Relaxed structures from a DFT study of the Σ9 (771)/(-5-57)[1-10] asymmetric tilt grain boundary in rock-salt TiN

They can include metastable forms and reference structures, such as a clean host or a free molecule. Learned potentials proposed many of the starting structures, and made any amorphous part.

One form of the boundary (58 N and 58 Ti atoms), relaxed in r2SCAN:
116
Lattice="2.9926 0 0 -1.4963 14.888 -0.0019 1.4963 -3.5796 25.9479" pbc="T T T"
N 1.496 0 0
Ti 0 12.763 0.188
N 0 10.663 0.412
Ti 0 8.564 0.655
N 0 6.466 0.838
Ti 0 4.385 1.102
N 0 2.27 1.314
Ti 2.993 0.157 1.446
N 1.496 12.927 1.654
Ti 1.496 10.828 1.922
N 1.496 8.709 2.13
Ti 1.496 6.595 2.369
N 1.496 4.52 2.593
Ti 1.496 2.419 2.827
N 1.496 0.324 2.972
Ti 0 13.101 3.123
N 0 10.984 3.4
Ti 0 8.726 3.629
N 0 6.758 3.756
Ti 0 4.758 4.076
N 0 2.566 4.341
Ti 2.993 0.45 4.513
N 1.496 13.254 4.525
N 1.496 9.145 4.921
Ti 1.496 11.118 4.887
N 1.496 4.741 5.607
Ti 1.496 2.654 5.702
Ti 0 13.303 5.908
N 1.496 0.539 5.995
Ti 1.496 8.204 6.554
Ti 0 5.365 6.902
N 1.496 11.957 6.897
N 0 9.101 7.525
Ti 2.993 0.43 7.603
N 1.496 6.545 7.849
N 0 4.084 8.327
Ti 0 12.685 8.298
Ti 1.496 10.166 8.486
N 1.496 1.425 8.686
Ti 0 7.561 8.965
N 2.993 -1.079 9.161
Ti 1.496 5.08 9.357
Ti 2.993 2.547 9.59
N 0 11.186 9.613
N 1.496 8.666 10.017
Ti 1.496 -0.054 10.186
N 0 6.118 10.459
Ti 1.496 12.267 10.681
N 1.496 3.54 10.792
Ti 0 9.733 11.09
N 2.993 1.011 11.231
Ti 1.496 7.16 11.535
N 1.496 -1.56 11.718
Ti 2.993 4.601 11.878
N 1.496 10.749 12.16
Ti 1.496 2.064 12.282
N 0 8.213 12.583
Ti 2.993 -0.495 12.764
N 1.496 5.653 12.974
Ti 0 11.8 13.184
N 2.993 3.092 13.365
Ti 1.496 9.241 13.665
N 1.496 0.556 13.787
Ti 0 6.705 14.069
N 1.496 12.865 14.23
Ti 1.496 4.145 14.412
N 0 10.294 14.716
Ti 2.993 1.572 14.858
N 1.496 7.765 15.155
Ti 1.496 -0.962 15.266
N 2.993 5.187 15.489
Ti 1.496 11.359 15.761
N 1.496 2.639 15.93
N 2.993 0.12 16.334
Ti 0 8.758 16.358
Ti 1.496 6.225 16.59
N 0 12.384 16.786
Ti 2.993 3.744 16.983
N 1.496 9.88 17.261
Ti 1.496 1.139 17.462
Ti 2.993 -1.38 17.649
N 2.993 7.221 17.62
N 1.496 4.76 18.099
Ti 0 10.875 18.345
N 2.993 2.205 18.423
Ti 2.993 5.94 19.045
N 1.496 -0.652 19.05
Ti 1.496 3.102 19.393
Ti 2.993 -1.998 20.039
N 1.496 10.766 19.952
Ti 1.496 8.651 20.245
N 1.496 6.564 20.341
N 1.496 2.16 21.027
Ti 1.496 0.187 21.06
N 1.496 -1.948 21.422
Ti 0 10.855 21.434
N 2.993 8.74 21.607
Ti 2.993 6.547 21.871
N 2.993 4.547 22.192
Ti 2.993 2.579 22.318
N 2.993 0.321 22.548
Ti 2.993 -1.796 22.824
N 1.496 10.981 22.976
Ti 1.496 8.886 23.121
N 1.496 6.785 23.354
Ti 1.496 4.71 23.579
N 1.496 2.596 23.818
Ti 1.496 0.477 24.025
N 1.496 -1.622 24.294
Ti 0 11.148 24.502
N 2.993 9.035 24.634
Ti 2.993 6.92 24.846
N 2.993 4.839 25.11
Ti 2.993 2.741 25.293
N 2.993 0.642 25.536
Ti 2.993 -1.458 25.759

One form of the boundary (56 N and 56 Ti atoms), relaxed in r2SCAN:
112
Lattice="2.9926 0 0 -1.4963 14.888 -0.0021 0 4.8452 25.5142" pbc="T T T"
Ti 1.496 0 0
N 0 12.779 0.228
Ti 0 10.677 0.446
N 0 8.566 0.656
Ti 0 6.446 0.83
N 0 4.365 1.026
Ti 0 2.279 1.285
N 1.496 15.055 1.474
Ti 1.496 12.944 1.733
N 1.496 10.816 1.933
Ti 1.496 8.666 2.145
N 1.496 6.61 2.363
Ti 1.496 4.551 2.523
N 1.496 2.446 2.768
Ti 0 15.205 2.958
N 0 13.092 3.212
Ti 0 10.984 3.432
N 0 8.845 3.6
N 0 4.642 3.941
Ti 0 6.646 3.941
Ti 0 2.717 4.174
N 1.496 15.345 4.434
Ti 1.496 13.238 4.588
N 1.496 11.163 4.92
Ti 1.496 9.064 5.068
N 1.496 6.927 5.346
Ti 0 15.836 5.783
Ti 0 11.114 6.419
N 0 2.233 6.496
N 0 9.135 6.534
Ti 0 7.237 6.731
N 0 14.535 7.15
N 1.496 11.94 7.565
Ti 1.496 3.171 7.7
Ti 1.496 15.558 8.149
N 1.496 7.084 8.237
Ti 0 13.103 8.51
N 0 4.316 8.586
N 1.496 1.815 9.139
Ti 1.496 10.624 9.111
Ti 0 7.923 9.393
Ti 1.496 5.362 9.606
N 1.496 14.12 9.635
N 0 11.598 10.065
Ti 0 2.876 10.22
N 1.496 9.039 10.399
Ti 0 15.226 10.645
N 0 6.47 10.746
Ti 1.496 12.655 11.12
N 1.496 3.926 11.221
Ti 0 10.057 11.508
N 1.496 16.239 11.732
Ti 1.496 7.545 11.837
Ti 0 4.986 12.234
N 0 13.718 12.172
N 1.496 11.166 12.568
Ti 0 17.309 12.755
N 0 8.564 12.946
N 1.496 6.011 13.343
Ti 1.496 14.744 13.281
Ti 0 12.184 13.678
N 0 3.491 13.783
Ti 1.496 9.673 14.007
N 0 15.804 14.294
Ti 0 7.074 14.395
N 1.496 13.26 14.768
Ti 1.496 4.504 14.87
N 0 10.69 15.116
Ti 1.496 16.854 15.295
N 1.496 8.132 15.45
N 0 5.609 15.88
Ti 0 14.367 15.909
Ti 1.496 11.806 16.122
Ti 0 9.105 16.404
N 0 17.915 16.375
N 1.496 15.413 16.929
Ti 1.496 6.626 17.005
N 0 12.645 17.278
Ti 0 4.172 17.366
Ti 0 16.558 17.815
N 0 7.789 17.95
N 1.496 5.195 18.365
Ti 1.496 12.493 18.784
N 1.496 10.595 18.981
N 1.496 17.497 19.019
Ti 1.496 8.615 19.096
Ti 1.496 3.894 19.732
N 0 12.803 20.169
Ti 0 10.666 20.447
N 0 8.567 20.595
Ti 0 6.492 20.927
N 0 4.385 21.081
Ti 1.496 17.013 21.341
Ti 1.496 13.084 21.574
N 1.496 15.087 21.574
N 1.496 10.884 21.914
Ti 1.496 8.746 22.083
N 1.496 6.637 22.303
Ti 1.496 4.524 22.557
N 0 17.283 22.747
Ti 0 15.179 22.992
N 0 13.119 23.152
Ti 0 11.063 23.369
N 0 8.914 23.582
Ti 0 6.785 23.782
N 0 4.675 24.041
Ti 1.496 17.45 24.23
N 1.496 15.365 24.489
Ti 1.496 13.283 24.685
N 1.496 11.164 24.859
Ti 1.496 9.053 25.069
N 1.496 6.951 25.287

One form of the boundary (56 N and 56 Ti atoms), relaxed in r2SCAN:
112
Lattice="2.9926 0 0 -1.4963 14.888 -0.0036 0 5.461 25.155" pbc="T T T"
Ti 1.496 0 0
N 0 12.789 0.254
Ti 0 10.701 0.468
N 0 8.569 0.655
Ti 0 6.435 0.815
N 0 4.355 1.015
Ti 0 2.281 1.259
N 1.496 15.058 1.485
Ti 1.496 12.956 1.762
N 1.496 10.831 1.951
Ti 1.496 8.671 2.128
N 1.496 6.601 2.338
Ti 1.496 4.536 2.519
N 1.496 2.441 2.751
Ti 0 15.2 2.961
N 0 13.104 3.272
Ti 0 11.012 3.432
N 0 8.835 3.577
N 0 4.631 3.903
Ti 0 6.639 3.899
Ti 0 2.699 4.223
N 1.496 15.415 4.336
Ti 1.496 13.308 4.83
N 1.496 11.126 4.889
Ti 1.496 9.004 5.04
N 1.496 6.877 5.305
Ti 0 15.682 5.794
N 0 2.387 6.331
Ti 0 11.053 6.343
N 0 9.085 6.485
Ti 0 7.185 6.686
N 1.496 14.44 6.679
N 1.496 12.006 7.4
Ti 1.496 3.424 7.487
Ti 0 13.466 7.92
Ti 1.496 15.959 8.077
N 1.496 7.292 8.155
N 0 4.614 8.356
N 1.496 2.135 9.003
Ti 1.496 10.96 9.022
Ti 0 8.268 9.186
Ti 1.496 5.668 9.424
N 1.496 14.416 9.402
N 0 11.953 9.886
Ti 0 3.174 10.027
N 1.496 9.346 10.252
Ti 0 15.531 10.474
N 0 6.781 10.572
Ti 1.496 13.019 10.915
N 1.496 4.231 11.047
Ti 0 10.355 11.373
N 1.496 16.55 11.551
Ti 1.496 7.834 11.667
N 0 14.041 11.988
Ti 0 5.298 12.084
N 1.496 11.493 12.38
Ti 0 17.615 12.575
N 0 8.85 12.776
Ti 1.496 15.045 13.073
N 1.496 6.302 13.168
Ti 0 12.509 13.489
N 0 3.793 13.606
Ti 1.496 9.988 13.784
N 0 16.112 14.109
Ti 0 7.324 14.241
N 1.496 13.562 14.584
Ti 1.496 4.812 14.683
N 0 10.997 14.905
Ti 1.496 17.169 15.13
N 1.496 8.39 15.27
Ti 0 14.675 15.732
N 0 5.927 15.754
Ti 1.496 12.075 15.97
Ti 0 9.383 16.135
N 0 18.208 16.154
N 1.496 15.728 16.8
N 0 13.05 17.001
Ti 0 4.384 17.08
Ti 1.496 6.877 17.237
Ti 0 16.919 17.67
N 0 8.337 17.756
N 0 5.903 18.477
Ti 1.496 13.158 18.47
N 1.496 11.258 18.671
Ti 1.496 9.29 18.813
N 1.496 17.956 18.825
Ti 1.496 4.661 19.362
N 0 13.466 19.851
Ti 0 11.339 20.116
Ti 0 7.035 20.326
N 0 9.216 20.268
N 0 4.927 20.82
Ti 1.496 17.644 20.934
Ti 1.496 13.704 21.257
N 1.496 15.712 21.254
N 1.496 11.508 21.58
Ti 1.496 9.331 21.724
N 1.496 7.239 21.884
Ti 1.496 5.143 22.195
N 0 17.902 22.405
Ti 0 15.807 22.638
N 0 13.742 22.819
Ti 0 11.672 23.028
N 0 9.512 23.205
Ti 0 7.387 23.394
N 0 5.285 23.672
Ti 1.496 18.062 23.897
N 1.496 15.988 24.141
Ti 1.496 13.908 24.341
N 1.496 11.774 24.501
Ti 1.496 9.641 24.688
N 1.496 7.553 24.902

One form of the boundary (61 N and 61 Ti atoms), relaxed in r2SCAN:
122
Lattice="2.9926 0 0 -1.4963 14.888 -0.0034 -1.4963 -4.4133 27.1609" pbc="T T T"
N 0.748 7.444 0
Ti 0.748 5.32 0.235
N 0.748 3.225 0.439
Ti 0.748 1.123 0.638
N -0.748 13.919 0.85
Ti -0.748 11.817 1.03
N -0.748 9.71 1.265
Ti -0.748 7.597 1.472
N 2.244 5.479 1.721
Ti 2.244 3.362 1.916
N 2.244 1.271 2.118
Ti 0.748 14.07 2.343
N 0.748 11.979 2.527
Ti 0.748 9.888 2.781
N 0.748 7.758 2.947
Ti 0.748 5.625 3.228
N 0.748 3.502 3.423
Ti 0.748 1.381 3.668
N -0.748 14.239 3.876
Ti -0.748 12.214 4.05
N -0.748 10.082 4.246
Ti -0.748 7.898 4.414
N -0.748 5.775 4.716
N 2.244 1.533 4.994
Ti 2.244 3.549 4.954
N 0.748 12.302 5.419
Ti 2.244 -0.5 5.467
Ti 0.748 10.392 5.648
N 0.748 8.057 5.856
Ti 0.748 5.948 6.105
N 0.748 3.761 6.345
N 0.748 -0.535 6.913
Ti -0.748 8.618 7.138
Ti -0.748 3.907 7.746
N 0.748 9.926 7.815
Ti 0.748 1.187 8.058
Ti 2.244 -1.22 8.263
N -0.748 7.406 8.532
N 0.748 4.911 8.774
Ti -0.748 10.939 8.909
N -0.748 2.293 8.99
N 0.748 -0.248 9.507
Ti 0.748 8.458 9.484
Ti -0.748 5.923 9.777
N 0.748 12.095 9.832
Ti 0.748 3.294 10.159
N -0.748 9.582 10.436
Ti -0.748 0.817 10.534
Ti 0.748 -1.768 10.923
N 0.748 6.956 10.902
N -0.748 4.374 11.254
Ti 0.748 10.621 11.47
N 0.748 1.815 11.654
Ti -0.748 8.047 11.932
N -0.748 -0.721 12.03
Ti 0.748 5.469 12.339
N -0.748 11.661 12.512
Ti -0.748 2.896 12.709
N 0.748 9.113 12.977
Ti 0.748 0.308 13.112
N -0.748 6.532 13.383
Ti 0.748 12.678 13.577
N 0.748 3.936 13.777
Ti -0.748 10.16 14.048
N -0.748 1.355 14.183
Ti 0.748 7.572 14.451
N 0.748 -1.192 14.648
Ti -0.748 5 14.821
N 0.748 11.19 15.13
Ti 0.748 2.421 15.228
N -0.748 8.654 15.506
Ti -0.748 -0.152 15.69
N 0.748 6.094 15.906
Ti -0.748 12.237 16.237
N -0.748 3.513 16.257
Ti 0.748 9.651 16.625
N 0.748 0.887 16.724
Ti -0.748 7.174 17.001
N -0.748 -1.626 17.328
Ti 0.748 4.545 17.383
Ti -0.748 2.01 17.676
N -0.748 10.717 17.653
N 0.748 8.176 18.17
Ti 0.748 -0.47 18.251
N -0.748 5.558 18.386
N 0.748 3.062 18.628
Ti -2.244 11.688 18.897
Ti -0.748 9.281 19.102
N -0.748 0.543 19.345
Ti 0.748 6.561 19.413
Ti 0.748 1.851 20.022
N -0.748 11.004 20.247
N -0.748 6.708 20.815
Ti -0.748 4.521 21.055
N -0.748 2.411 21.303
Ti -0.748 0.077 21.512
N -0.748 -1.833 21.741
Ti -2.244 10.968 21.693
Ti -2.244 6.92 22.206
N -2.244 8.935 22.166
N 0.748 4.694 22.444
Ti 0.748 2.571 22.746
N 0.748 0.387 22.913
Ti 0.748 -1.745 23.109
N 0.748 -3.77 23.284
Ti -0.748 9.087 23.492
N -0.748 6.967 23.737
Ti -0.748 4.844 23.931
N -0.748 2.711 24.213
Ti -0.748 0.581 24.379
N -0.748 -1.511 24.633
Ti -0.748 -3.601 24.817
N -2.244 9.197 25.041
Ti -2.244 7.107 25.244
N -2.244 4.99 25.439
Ti 0.748 2.872 25.688
N 0.748 0.759 25.895
Ti 0.748 -1.348 26.13
N 0.748 -3.451 26.31
Ti -0.748 9.345 26.522
N -0.748 7.244 26.721
Ti -0.748 5.148 26.925

One form of the boundary (112 N and 112 Ti atoms), relaxed in r2SCAN:
224
Lattice="5.9852 0 -0.0005 1.4963 14.888 -0.0001 0.002 5.2288 25.0133" pbc="T T T"
Ti 5.983 14.883 0.006
N 2.992 12.765 0.216
N 5.985 12.761 0.213
Ti 2.993 10.65 0.455
Ti 5.985 10.657 0.451
N 2.993 8.559 0.667
N 5.985 8.562 0.667
Ti 2.991 6.468 0.864
Ti 5.987 6.464 0.864
N 2.991 4.382 1.028
N 5.986 4.38 1.028
Ti 2.993 2.295 1.283
Ti 5.985 2.297 1.284
N 1.501 15.053 1.454
N 4.484 15.05 1.454
Ti 1.504 12.922 1.704
Ti 4.482 12.92 1.705
N 1.499 10.8 1.933
N 4.486 10.801 1.933
Ti 1.497 8.688 2.206
Ti 4.488 8.692 2.206
N 1.497 6.617 2.375
N 4.488 6.618 2.373
Ti 1.496 4.567 2.548
Ti 4.489 4.564 2.549
N 4.489 2.46 2.75
N 1.496 2.455 2.774
Ti 2.993 15.186 2.913
Ti 5.985 15.223 2.902
N 2.992 13.083 3.155
N 5.985 13.082 3.166
Ti 2.992 10.985 3.442
Ti 5.985 10.95 3.422
N 2.993 8.84 3.715
N 5.985 8.835 3.714
Ti 2.993 6.651 3.917
Ti 5.984 6.653 3.914
N 2.994 4.652 3.961
N 5.984 4.652 3.959
Ti 3.021 2.731 4.191
Ti 5.957 2.73 4.19
N 1.505 15.345 4.355
N 4.48 15.344 4.355
Ti 1.443 13.252 4.581
Ti 4.54 13.252 4.582
N 1.494 11.102 4.907
N 4.492 11.101 4.907
Ti 1.493 8.962 5.092
Ti 4.493 8.958 5.094
N 1.497 6.885 5.396
N 4.488 6.882 5.397
Ti 5.985 15.574 5.712
Ti 2.993 15.884 5.66
N 5.985 13.572 5.964
N 3.013 2.279 6.318
N 5.964 2.279 6.318
Ti 5.986 11.379 6.333
Ti 2.992 11.249 6.387
Ti 2.988 6.278 6.83
Ti 5.99 6.279 6.827
N 2.992 14.719 7.066
Ti 1.496 3.424 7.361
Ti 4.488 3.357 7.351
N 1.571 12.202 7.437
N 4.414 12.202 7.438
N 2.993 9.726 7.586
N 5.985 9.765 7.588
N 1.495 7.116 8.039
N 4.49 7.118 8.038
Ti 1.541 15.882 8.05
Ti 4.444 15.88 8.05
Ti 5.986 13.344 8.136
N 2.997 4.603 8.258
N 5.98 4.602 8.257
Ti 2.993 13.308 8.36
Ti 1.485 10.693 8.743
Ti 4.502 10.693 8.739
N 1.496 2.084 8.929
N 4.488 2.07 8.931
Ti 5.983 8.22 8.94
Ti 2.995 8.216 8.961
Ti 1.495 5.602 9.4
Ti 4.491 5.6 9.387
N 1.472 14.343 9.404
N 4.512 14.345 9.402
N 2.993 11.764 9.836
N 5.985 11.818 9.784
Ti 2.991 3.129 9.917
Ti 5.987 3.128 9.918
N 1.497 9.203 10.152
N 4.488 9.202 10.155
Ti 5.985 15.412 10.437
N 2.992 6.656 10.512
N 5.985 6.662 10.506
Ti 2.993 15.414 10.494
Ti 1.48 12.848 10.866
Ti 4.505 12.85 10.866
N 1.497 4.136 10.998
N 4.488 4.133 10.991
Ti 5.985 10.259 11.234
Ti 2.993 10.28 11.265
N 1.496 16.473 11.472
N 4.489 16.472 11.472
Ti 1.495 7.729 11.582
Ti 4.49 7.713 11.585
N 2.992 13.893 11.931
N 5.986 13.902 11.926
Ti 2.991 5.185 12.025
Ti 5.985 5.185 12.026
N 1.492 11.343 12.318
N 4.494 11.347 12.318
Ti 1.495 2.622 12.508
Ti 5.986 17.495 12.506
N 2.988 8.77 12.695
N 5.989 8.774 12.696
Ti 1.496 14.932 12.987
Ti 4.49 14.932 12.988
N 1.496 6.215 13.088
N 4.489 6.224 13.082
Ti 2.991 12.404 13.428
Ti 5.987 12.388 13.431
N 2.992 3.645 13.541
N 5.986 3.644 13.541
Ti 4.489 9.837 13.749
Ti 1.496 9.858 13.78
N 2.993 15.984 14.023
N 5.985 15.981 14.015
Ti 2.977 7.267 14.147
Ti 6.001 7.269 14.147
Ti 4.489 4.703 14.519
N 1.496 13.455 14.507
N 4.49 13.461 14.501
Ti 1.496 4.705 14.576
N 2.993 10.914 14.859
N 5.985 10.914 14.861
Ti 1.494 16.989 15.095
Ti 4.49 16.988 15.097
N 1.496 8.299 15.23
N 4.489 8.353 15.177
N 2.969 5.772 15.611
N 6.009 5.773 15.61
Ti 2.991 14.517 15.626
Ti 5.987 14.515 15.613
Ti 1.498 11.897 16.073
Ti 4.486 11.901 16.052
N 2.993 18.047 16.082
N 5.985 18.033 16.084
Ti 2.98 9.424 16.274
Ti 5.997 9.424 16.271
Ti 4.489 6.809 16.654
N 1.501 15.515 16.757
N 4.484 15.514 16.755
Ti 1.496 6.773 16.878
Ti 3.038 4.237 16.964
Ti 5.941 4.235 16.964
N 2.991 12.999 16.976
N 5.987 13.001 16.974
N 1.496 10.352 17.425
N 4.488 10.391 17.428
N 3.068 7.915 17.575
N 5.91 7.915 17.576
Ti 5.985 16.693 17.652
Ti 2.993 16.76 17.662
N 4.489 5.398 17.948
Ti 1.492 13.838 18.187
Ti 4.494 13.838 18.183
Ti 4.489 8.868 18.626
Ti 1.496 8.738 18.68
N 1.517 17.838 18.695
N 4.469 17.838 18.695
N 1.496 6.545 19.05
Ti 1.496 4.543 19.301
Ti 4.489 4.233 19.353
N 2.993 13.235 19.617
N 5.984 13.232 19.617
Ti 2.988 11.159 19.919
Ti 5.989 11.155 19.921
N 2.99 9.016 20.106
N 5.988 9.015 20.106
Ti 2.941 6.865 20.431
Ti 6.038 6.865 20.432
N 3.001 4.773 20.659
N 5.977 4.772 20.658
Ti 1.524 17.386 20.823
Ti 4.461 17.386 20.823
Ti 1.497 13.464 21.1
Ti 4.488 13.466 21.096
N 1.498 15.465 21.055
N 4.487 15.465 21.053
N 1.496 11.282 21.299
N 4.489 11.277 21.298
Ti 4.489 9.132 21.571
Ti 1.496 9.167 21.591
N 1.496 7.035 21.848
N 4.489 7.034 21.858
Ti 1.496 4.894 22.111
Ti 4.489 4.931 22.1
N 5.985 17.662 22.239
N 2.993 17.657 22.264
Ti 5.985 15.55 22.466
Ti 2.992 15.553 22.465
N 2.993 13.499 22.641
N 5.985 13.5 22.638
Ti 2.993 11.425 22.807
Ti 5.984 11.429 22.807
N 2.995 9.316 23.08
N 5.982 9.317 23.08
Ti 2.999 7.197 23.308
Ti 5.977 7.195 23.309
N 2.997 5.067 23.559
N 5.981 5.064 23.56
Ti 1.496 17.82 23.729
Ti 4.488 17.822 23.73
N 1.495 15.737 23.985
N 4.49 15.735 23.985
Ti 4.49 13.649 24.15
Ti 1.494 13.653 24.149
N 1.496 11.555 24.346
N 4.488 11.558 24.346
Ti 1.496 9.46 24.562
Ti 4.489 9.467 24.558
N 1.496 7.356 24.801
N 4.489 7.352 24.797
Ti 1.498 5.234 25.007
